Relaxed point defects in Sr3PdAs2 (Pnma)

Each is one defect in a periodic cell, named by the atoms that it adds and removes. Nearby atoms may have rearranged, and its site needn't be the most stable one. Unless it was free, the lattice is the bulk crystal's, which may come from another functional.

One interstitial B atom (As24BPd12Sr36, charge +1), relaxed in HSE06:
73
Lattice="0 0 12.0296 12.1993 0 0 0 13.5111 0" pbc="T T T"
As 9.837 5.589 0.158
As 9.839 10.167 0.152
Sr 4.549 1.125 0.614
Sr 4.625 5.636 0.642
Sr 4.628 10.125 0.641
B 9.252 1.135 1.258
Sr 0.566 1.128 1.484
Sr 0.666 5.621 1.496
Sr 0.666 10.142 1.497
Pd 7.603 5.655 1.619
Pd 7.611 10.111 1.618
Pd 7.43 1.127 1.925
As 6.291 3.396 2.282
As 6.327 7.885 2.299
Sr 9.584 7.882 2.345
As 6.29 12.37 2.282
Sr 9.492 3.556 2.679
Sr 9.501 12.21 2.664
As 0.259 3.386 3.735
Sr 3.474 3.356 3.7
As 0.251 7.882 3.741
Sr 3.467 7.884 3.681
As 0.262 12.379 3.733
Sr 3.476 12.403 3.704
Pd 1.556 1.129 4.4
Pd 1.569 5.629 4.418
Pd 1.572 10.139 4.421
Sr 6.747 5.675 4.575
Sr 6.753 10.091 4.576
Sr 6.762 1.123 4.742
Sr 10.771 1.122 5.314
Sr 10.803 5.692 5.424
Sr 10.802 10.07 5.421
As 3.746 5.629 5.929
As 3.747 10.132 5.94
As 3.734 1.124 5.964
As 8.509 3.412 6.073
As 8.51 12.351 6.08
As 8.476 7.882 6.158
Sr 1.457 3.37 6.649
Sr 1.457 12.394 6.65
Sr 1.492 7.88 6.66
Sr 5.429 3.397 7.547
Sr 5.451 7.88 7.548
Pd 10.684 3.381 7.574
Sr 5.432 12.362 7.551
Pd 10.689 12.377 7.576
Pd 10.665 7.88 7.658
As 11.994 1.125 8.248
Sr 8.78 1.123 8.333
As 12 5.655 8.294
As 12 10.102 8.295
Sr 8.753 5.609 8.367
Sr 8.755 10.152 8.37
Sr 2.642 1.129 9.646
Sr 2.668 5.647 9.676
Sr 2.672 10.116 9.672
As 5.912 1.126 9.78
As 5.897 5.623 9.784
As 5.898 10.137 9.788
Pd 4.557 3.373 10.45
Sr 11.637 3.487 10.471
Pd 4.575 7.882 10.462
Sr 11.64 12.268 10.472
Pd 4.554 12.392 10.453
Sr 11.552 7.878 10.578
Sr 7.545 3.396 11.431
Sr 7.566 7.883 11.403
Sr 7.543 12.368 11.426
As 9.932 1.119 11.498
As 2.349 3.383 11.908
As 2.372 7.885 11.935
As 2.351 12.384 11.909

One interstitial B atom (As24BPd12Sr36, atomic moments summing to 0.4 μB), relaxed in HSE06:
73
Lattice="0 0 12.0296 12.1993 0 0 0 13.5111 0" pbc="T T T"
As 9.818 1.122 0.012
As 9.829 5.633 0.03
As 9.829 10.119 0.027
Sr 4.677 5.681 0.592
Sr 4.676 10.077 0.592
Sr 4.648 1.122 0.701
Sr 0.619 1.122 1.307
Sr 0.617 5.664 1.429
Sr 0.613 10.099 1.431
Pd 7.63 1.124 1.586
Pd 7.662 5.63 1.561
Pd 7.659 10.126 1.56
As 6.341 3.398 2.253
Sr 9.549 3.359 2.275
As 6.337 7.88 2.255
Sr 9.558 7.878 2.309
As 6.339 12.361 2.256
Sr 9.548 12.392 2.277
Sr 3.363 3.499 3.346
Sr 3.363 12.257 3.351
As 0.12 3.42 3.671
As 0.22 7.879 3.697
Sr 3.476 7.88 3.664
As 0.121 12.34 3.674
Pd 1.335 1.124 4.107
Pd 1.519 5.649 4.375
Pd 1.517 10.109 4.378
Sr 6.597 1.125 4.522
Sr 6.76 5.612 4.493
Sr 6.76 10.148 4.493
B 3.17 1.125 4.797
Sr 10.728 5.618 5.346
Sr 10.728 10.137 5.347
Sr 10.644 1.121 5.356
As 3.732 5.583 5.852
As 3.732 10.172 5.853
As 8.443 3.384 6.136
As 8.468 7.879 6.096
As 8.44 12.374 6.136
Sr 1.468 3.327 6.545
Sr 1.467 12.434 6.546
As 3.971 1.125 6.552
Sr 1.456 7.879 6.619
Sr 5.436 7.876 7.465
Pd 10.668 3.369 7.573
Sr 5.547 3.49 7.587
Pd 10.679 7.879 7.565
Sr 5.542 12.266 7.587
Pd 10.666 12.386 7.574
As 12.003 1.123 8.237
As 12.005 5.614 8.232
As 12.004 10.141 8.236
Sr 8.738 1.121 8.37
Sr 8.782 5.646 8.361
Sr 8.78 10.11 8.363
Sr 2.645 5.597 9.644
Sr 2.646 10.161 9.641
Sr 2.676 1.126 9.684
As 5.894 1.121 9.824
As 5.889 5.659 9.752
As 5.888 10.095 9.752
Pd 4.536 7.878 10.385
Pd 4.565 3.379 10.48
Sr 11.533 3.389 10.479
Sr 11.554 7.876 10.477
Pd 4.563 12.378 10.478
Sr 11.533 12.367 10.48
Sr 7.546 3.37 11.37
Sr 7.569 7.88 11.367
Sr 7.545 12.391 11.374
As 2.353 7.884 11.866
As 2.38 3.408 11.96
As 2.38 12.354 11.959

One interstitial B atom (As24BPd12Sr36, charge -1), relaxed in HSE06:
73
Lattice="0 0 12.0296 12.1993 0 0 0 13.5111 0" pbc="T T T"
As 9.819 1.123 0.013
As 9.827 10.115 0.008
Sr 4.666 5.673 0.604
Sr 4.666 10.088 0.603
Sr 4.638 1.122 0.73
Sr 0.615 1.121 1.348
Sr 0.613 5.655 1.437
Sr 0.611 10.105 1.439
Pd 7.617 1.122 1.584
Pd 7.662 5.635 1.554
Pd 7.662 10.12 1.555
As 6.345 3.412 2.244
As 6.343 12.346 2.247
Sr 9.54 3.359 2.266
As 6.337 7.88 2.255
Sr 9.561 7.874 2.305
Sr 9.537 12.396 2.274
Sr 3.35 3.461 3.355
Sr 3.352 12.298 3.368
As 0.081 3.451 3.646
As 0.224 7.878 3.701
Sr 3.479 7.88 3.67
As 0.084 12.309 3.651
Pd 1.319 1.128 4.151
Pd 1.542 5.652 4.381
Pd 1.538 10.11 4.384
Sr 6.517 1.127 4.512
Sr 6.761 5.603 4.494
Sr 6.762 10.155 4.494
B 3.211 1.128 4.75
Sr 10.648 1.122 5.349
Sr 10.738 5.611 5.343
Sr 10.737 10.142 5.343
As 3.743 5.583 5.861
As 3.743 10.172 5.863
As 8.436 3.391 6.148
As 8.467 7.879 6.099
As 8.434 12.366 6.146
As 4.029 1.122 6.531
Sr 1.493 3.278 6.513
Sr 1.494 12.485 6.516
Sr 1.464 7.879 6.621
Sr 5.437 7.874 7.467
Pd 10.671 3.369 7.573
Sr 5.546 3.473 7.597
Pd 10.682 7.879 7.563
Sr 5.543 12.283 7.6
Pd 10.672 12.385 7.573
As 11.992 1.123 8.24
As 12.013 5.61 8.229
As 12.011 10.144 8.234
Sr 8.726 1.12 8.351
Sr 8.788 5.643 8.37
Sr 8.785 10.114 8.365
Sr 2.648 5.587 9.634
Sr 2.648 10.172 9.63
Sr 2.684 1.126 9.674
As 5.889 5.658 9.758
As 5.888 10.095 9.757
As 5.9 1.121 9.852
Pd 4.53 7.878 10.389
Pd 4.563 3.374 10.494
Sr 11.54 3.382 10.481
Sr 11.564 7.876 10.472
Pd 4.561 12.383 10.492
Sr 11.54 12.373 10.482
Sr 7.544 3.368 11.371
Sr 7.564 7.88 11.364
Sr 7.545 12.392 11.375
As 2.347 7.881 11.861
As 2.374 3.407 11.962
As 9.823 5.64 12.028
As 2.371 12.354 11.96

One interstitial B atom (As24BPd12Sr36, charge +3), relaxed in HSE06:
73
Lattice="0 0 12.0296 12.1993 0 0 0 13.5111 0" pbc="T T T"
As 9.787 1.115 0.106
As 9.789 5.638 0.109
As 9.799 10.13 0.116
Sr 4.611 10.131 0.631
Sr 4.624 1.057 0.7
Sr 4.627 5.694 0.697
Sr 0.524 0.784 1.376
Sr 0.528 5.972 1.376
Sr 0.648 10.134 1.454
Pd 7.629 1.122 1.602
Pd 7.63 5.624 1.602
Pd 7.587 10.131 1.59
B 1.664 3.375 1.668
As 6.313 3.377 2.268
Sr 9.545 3.377 2.341
As 6.284 7.885 2.285
Sr 9.495 7.915 2.348
Sr 9.496 12.349 2.348
As 6.286 12.379 2.289
As 0.677 3.376 3.31
Sr 3.454 7.885 3.722
As 0.202 12.371 3.75
Sr 3.454 12.376 3.721
As 0.203 7.898 3.75
Sr 3.74 3.378 3.924
Pd 1.492 1.143 4.367
Pd 1.489 5.61 4.367
Pd 1.497 10.134 4.41
Sr 6.796 1.084 4.516
Sr 6.795 5.672 4.515
Sr 6.727 10.135 4.531
Sr 10.698 0.982 5.407
Sr 10.696 5.776 5.404
Sr 10.691 10.136 5.391
As 8.575 3.378 5.942
As 3.679 10.134 5.935
As 3.63 1.119 5.999
As 3.629 5.636 6.002
As 8.421 7.884 6.142
As 8.422 12.384 6.147
Sr 1.369 3.382 6.643
Sr 1.396 7.913 6.659
Sr 1.395 12.359 6.657
Sr 5.425 3.375 7.538
Pd 10.63 3.38 7.525
Sr 5.404 7.895 7.508
Sr 5.406 12.367 7.509
Pd 10.608 7.886 7.622
Pd 10.614 12.384 7.626
As 11.925 1.158 8.295
Sr 8.693 5.607 8.349
As 11.923 5.601 8.293
As 11.924 10.133 8.272
Sr 8.694 1.148 8.352
Sr 8.683 10.135 8.368
Sr 2.637 1.057 9.545
Sr 2.636 5.705 9.543
Sr 2.624 10.136 9.632
As 5.791 1.183 9.79
As 5.792 5.57 9.788
As 5.845 10.132 9.755
Pd 4.56 7.883 10.418
Pd 4.562 12.387 10.418
Pd 4.439 3.38 10.537
Sr 11.427 3.378 10.549
Sr 11.476 7.916 10.497
Sr 11.476 12.345 10.497
Sr 7.514 3.376 11.42
Sr 7.52 7.888 11.398
Sr 7.52 12.378 11.399
As 2.343 7.883 11.841
As 2.345 12.387 11.843
As 2.278 3.379 11.911

One interstitial B atom (As24BPd12Sr36, charge +2, atomic moments summing to 0.4 μB), relaxed in HSE06:
73
Lattice="0 0 12.0296 12.1993 0 0 0 13.5111 0" pbc="T T T"
As 9.783 1.115 0.09
As 9.784 5.637 0.095
As 9.783 10.131 0.093
Sr 4.602 10.129 0.64
Sr 4.564 1.14 0.726
Sr 4.559 5.606 0.728
Sr 0.545 0.877 1.376
Sr 0.544 5.889 1.379
Sr 0.634 10.135 1.453
Pd 7.62 1.125 1.605
Pd 7.621 5.623 1.606
Pd 7.58 10.132 1.584
B 2.042 3.392 1.759
As 6.343 3.375 2.29
Sr 9.565 3.375 2.32
As 6.271 7.873 2.28
Sr 9.493 7.911 2.331
As 6.274 12.39 2.281
Sr 9.498 12.355 2.327
As 0.698 3.377 3.258
As 0.196 7.89 3.737
Sr 3.444 7.872 3.712
As 0.198 12.382 3.736
Sr 3.445 12.387 3.709
Sr 3.767 3.384 3.987
Pd 1.521 1.143 4.365
Pd 1.51 5.613 4.37
Pd 1.498 10.134 4.399
Sr 6.796 1.078 4.523
Sr 6.797 5.679 4.522
Sr 6.717 10.135 4.523
Sr 10.713 1.002 5.382
Sr 10.71 5.754 5.38
Sr 10.693 10.135 5.384
As 3.68 10.133 5.922
As 3.646 1.099 6.029
As 8.554 3.379 5.964
As 3.642 5.656 6.038
As 8.421 7.889 6.134
As 8.422 12.378 6.137
Sr 1.37 3.38 6.616
Sr 1.396 7.909 6.653
Sr 1.398 12.362 6.651
Pd 10.631 3.379 7.512
Sr 5.399 7.896 7.524
Sr 5.4 12.366 7.524
Sr 5.426 3.374 7.567
Pd 10.606 7.888 7.61
Pd 10.611 12.381 7.612
Sr 8.696 1.141 8.345
As 11.924 1.144 8.269
Sr 8.693 5.614 8.342
As 11.92 5.612 8.27
As 11.923 10.134 8.274
Sr 8.685 10.134 8.379
Sr 2.626 1.08 9.562
Sr 2.625 5.678 9.559
Sr 2.613 10.135 9.649
As 5.802 1.175 9.798
As 5.804 5.576 9.799
As 5.828 10.131 9.766
Pd 4.535 7.869 10.441
Pd 4.537 12.398 10.442
Pd 4.408 3.38 10.541
Sr 11.41 3.376 10.507
Sr 11.472 7.903 10.497
Sr 11.475 12.36 10.499
Sr 7.495 3.377 11.42
Sr 7.492 7.868 11.4
Sr 7.493 12.396 11.399
As 2.178 3.369 11.835
As 2.327 7.879 11.859
As 2.331 12.39 11.862
